Relaxed crystal structures

Ti2Ni5Pt (Cmcm), relaxed in r2SCAN:
{"group": "Cmcm", "cell": {"a": 5.169, "b": 8.924, "c": 8.383}, "sites": [["Ti", "4a", 0, 0, 0], ["Ti", "4c", 0, 0.3248, 0.25], ["Pt", "4b", 0, 0.5, 0], ["Ni", "8d", 0.25, 0.25, 0], ["Ni", "4c", 0, 0.83, 0.25], ["Ni", "8g", 0.2523, 0.0901, 0.25]]}

TiNi3 (R-3m), relaxed in r2SCAN:
{"group": "R-3m", "cell": {"a": 5.053, "c": 18.544}, "sites": [["Ti", "3a", 0, 0, 0], ["Ti", "6c", 0, 0, 0.2189], ["Ni", "9e", 0.5, 0, 0], ["Ni", "18h", 0.4943, 0.5057, 0.2229]]}

Ti4Ni9Pd3 (Amm2), relaxed in r2SCAN:
{"group": "Amm2", "cell": {"a": 8.425, "b": 5.209, "c": 8.951}, "sites": [["Ti", "4c", 0.2569, 0, 0], ["Ti", "2a", 0, 0, 0.316], ["Ti", "2b", 0.5, 0, 0.6717], ["Pd", "4c", 0.2487, 0, 0.4953], ["Pd", "2a", 0, 0, 0.8254], ["Ni", "8f", 0.255, 0.2466, 0.2445], ["Ni", "2b", 0.5, 0, 0.1703], ["Ni", "4d", 0, 0.2487, 0.0834], ["Ni", "4e", 0.5, 0.2518, 0.9087]]}

TiNi3 (R-3m), relaxed in r2SCAN:
{"group": "R-3m", "cell": {"a": 5.051, "c": 30.915}, "sites": [["Ti", "3a", 0, 0, 0], ["Ti", "6c", 0, 0, 0.1311], ["Ti", "6c", 0, 0, 0.4005], ["Ni", "9e", 0.5, 0, 0], ["Ni", "18h", 0.4998, 0.5002, 0.1338], ["Ni", "18h", 0.4941, 0.5059, 0.4]]}

Ti2Ni5Pt (C2/c), relaxed in r2SCAN:
{"group": "C2/c", "cell": {"a": 5.15, "b": 8.945, "c": 8.398, "beta": 89.94}, "sites": [["Ti", "4a", 0, 0, 0], ["Ti", "4e", 0, 0.3397, 0.25], ["Ni", "4b", 0, 0.5, 0], ["Pt", "4c", 0.25, 0.25, 0], ["Ni", "4d", 0.25, 0.25, 0.5], ["Ni", "4e", 0, 0.8296, 0.25], ["Ni", "8f", 0.2581, 0.0841, 0.2536]]}
